Relaxed structures from a DFT study of La on Mo's site in Mo (Im-3m)

They can include metastable forms and reference structures, such as a clean host or a free molecule. Learned potentials proposed many of the starting structures, and made any amorphous part.

A periodic cell (LaMo215), relaxed in r2SCAN:
216
Lattice="-9.4532 9.4532 9.4532 9.4532 -9.4532 9.4532 9.4532 9.4532 -9.4532" pbc="T T T"
Mo 7.841 7.841 -7.841
Mo 6.306 6.306 -6.306
Mo 9.453 6.289 -6.289
Mo 6.289 9.453 -6.289
Mo 4.727 4.727 -4.727
Mo 7.88 4.724 -4.724
Mo 11.027 4.724 -4.724
Mo 4.724 7.88 -4.724
Mo 7.873 7.873 -4.708
Mo 4.724 11.027 -4.724
Mo 6.3 3.152 -3.152
Mo 12.606 3.152 -3.152
Mo 3.152 6.3 -3.152
Mo 6.301 6.301 -3.153
Mo 3.152 12.606 -3.152
Mo 3.147 3.147 -3.147
Mo 9.453 3.15 -3.15
Mo 9.453 6.299 -3.145
Mo 3.15 9.453 -3.15
Mo 6.299 9.453 -3.145
Mo 1.612 1.612 -1.612
Mo 4.746 1.58 -1.58
Mo 7.881 1.576 -1.576
Mo 11.026 1.576 -1.576
Mo 14.161 1.58 -1.58
Mo 1.58 4.746 -1.58
Mo 4.729 4.729 -1.574
Mo 7.878 4.727 -1.575
Mo 11.029 4.727 -1.575
Mo 1.576 7.881 -1.576
Mo 4.727 7.878 -1.575
Mo 7.877 7.877 -1.573
Mo 1.576 11.026 -1.576
Mo 4.727 11.029 -1.575
Mo 1.58 14.161 -1.58
La 0 0 0
Mo 3.237 0 0
Mo 6.32 0 0
Mo 9.453 0 0
Mo 12.587 0 0
Mo 15.669 0 0
Mo 0 3.237 0
Mo 3.164 3.164 0
Mo 6.308 3.154 0
Mo 9.453 3.152 0
Mo 12.598 3.154 0
Mo 0 6.32 0
Mo 3.154 6.308 0
Mo 6.303 6.303 0
Mo 9.453 6.301 0
Mo 0 9.453 0
Mo 3.152 9.453 0
Mo 6.301 9.453 0
Mo 0 12.587 0
Mo 3.154 12.598 0
Mo 0 15.669 0
Mo 1.612 -1.612 1.612
Mo 4.746 -1.58 1.58
Mo 7.881 -1.576 1.576
Mo 11.026 -1.576 1.576
Mo 14.161 -1.58 1.58
Mo -1.612 1.612 1.612
Mo 1.612 1.612 1.612
Mo 4.746 1.58 1.58
Mo 7.881 1.576 1.576
Mo 11.026 1.576 1.576
Mo 14.161 1.58 1.58
Mo -1.58 4.746 1.58
Mo 1.58 4.746 1.58
Mo 4.729 4.729 1.574
Mo 7.878 4.727 1.575
Mo 11.029 4.727 1.575
Mo -1.576 7.881 1.576
Mo 1.576 7.881 1.576
Mo 4.727 7.878 1.575
Mo 7.877 7.877 1.573
Mo -1.576 11.026 1.576
Mo 1.576 11.026 1.576
Mo 4.727 11.029 1.575
Mo -1.58 14.161 1.58
Mo 1.58 14.161 1.58
Mo 3.147 -3.147 3.147
Mo 9.453 -3.15 3.15
Mo -3.147 3.147 3.147
Mo 3.147 3.147 3.147
Mo 9.453 3.15 3.15
Mo 9.453 6.299 3.145
Mo -3.15 9.453 3.15
Mo 3.15 9.453 3.15
Mo 6.299 9.453 3.145
Mo 6.3 -3.152 3.152
Mo 12.606 -3.152 3.152
Mo 0 0 3.237
Mo 3.164 0 3.164
Mo 6.308 0 3.154
Mo 9.453 0 3.152
Mo 12.598 0 3.154
Mo 0 3.164 3.164
Mo 6.3 3.152 3.152
Mo 12.606 3.152 3.152
Mo -3.152 6.3 3.152
Mo 0 6.308 3.154
Mo 3.152 6.3 3.152
Mo 6.301 6.301 3.153
Mo 0 9.453 3.152
Mo -3.152 12.606 3.152
Mo 0 12.598 3.154
Mo 3.152 12.606 3.152
Mo 4.727 -4.727 4.727
Mo 7.88 -4.724 4.724
Mo 11.027 -4.724 4.724
Mo 1.58 -1.58 4.746
Mo 4.729 -1.574 4.729
Mo 7.878 -1.575 4.727
Mo 11.029 -1.575 4.727
Mo -1.58 1.58 4.746
Mo 1.58 1.58 4.746
Mo 4.729 1.574 4.729
Mo 7.878 1.575 4.727
Mo 11.029 1.575 4.727
Mo -4.727 4.727 4.727
Mo -1.574 4.729 4.729
Mo 1.574 4.729 4.729
Mo 4.727 4.727 4.727
Mo 7.88 4.724 4.724
Mo 11.027 4.724 4.724
Mo -4.724 7.88 4.724
Mo -1.575 7.878 4.727
Mo 1.575 7.878 4.727
Mo 4.724 7.88 4.724
Mo 7.873 7.873 4.708
Mo -4.724 11.027 4.724
Mo -1.575 11.029 4.727
Mo 1.575 11.029 4.727
Mo 4.724 11.027 4.724
Mo 6.306 -6.306 6.306
Mo 9.453 -6.289 6.289
Mo 3.152 -3.152 6.3
Mo 6.301 -3.153 6.301
Mo 9.453 -3.145 6.299
Mo 0 0 6.32
Mo 3.154 0 6.308
Mo 6.303 0 6.303
Mo 9.453 0 6.301
Mo 9.453 3.145 6.299
Mo -3.152 3.152 6.3
Mo 0 3.154 6.308
Mo 3.152 3.152 6.3
Mo 6.301 3.153 6.301
Mo -6.306 6.306 6.306
Mo -3.153 6.301 6.301
Mo 0 6.303 6.303
Mo 3.153 6.301 6.301
Mo 6.306 6.306 6.306
Mo 9.453 6.289 6.289
Mo -6.289 9.453 6.289
Mo -3.145 9.453 6.299
Mo 0 9.453 6.301
Mo 3.145 9.453 6.299
Mo 6.289 9.453 6.289
Mo 7.841 -7.841 7.841
Mo -7.841 7.841 7.841
Mo 7.841 7.841 7.841
Mo 4.724 -4.724 7.88
Mo 7.873 -4.708 7.873
Mo 1.576 -1.576 7.881
Mo 4.727 -1.575 7.878
Mo 7.877 -1.573 7.877
Mo -1.576 1.576 7.881
Mo 1.576 1.576 7.881
Mo 4.727 1.575 7.878
Mo 7.877 1.573 7.877
Mo -4.724 4.724 7.88
Mo -1.575 4.727 7.878
Mo 1.575 4.727 7.878
Mo 4.724 4.724 7.88
Mo 7.873 4.708 7.873
Mo -4.708 7.873 7.873
Mo -1.573 7.877 7.877
Mo 1.573 7.877 7.877
Mo 4.708 7.873 7.873
Mo 6.289 -6.289 9.453
Mo 3.15 -3.15 9.453
Mo 6.299 -3.145 9.453
Mo 0 0 9.453
Mo 3.152 0 9.453
Mo 6.301 0 9.453
Mo -3.15 3.15 9.453
Mo 3.15 3.15 9.453
Mo 6.299 3.145 9.453
Mo 0 3.152 9.453
Mo -6.289 6.289 9.453
Mo -3.145 6.299 9.453
Mo 0 6.301 9.453
Mo 3.145 6.299 9.453
Mo 6.289 6.289 9.453
Mo 4.724 -4.724 11.027
Mo 1.576 -1.576 11.026
Mo 4.727 -1.575 11.029
Mo -1.576 1.576 11.026
Mo 1.576 1.576 11.026
Mo 4.727 1.575 11.029
Mo -4.724 4.724 11.027
Mo -1.575 4.727 11.029
Mo 1.575 4.727 11.029
Mo 4.724 4.724 11.027
Mo 3.152 -3.152 12.606
Mo 0 0 12.587
Mo 3.154 0 12.598
Mo -3.152 3.152 12.606
Mo 0 3.154 12.598
Mo 3.152 3.152 12.606
Mo 1.58 -1.58 14.161
Mo -1.58 1.58 14.161
Mo 1.58 1.58 14.161
Mo 0 0 15.669
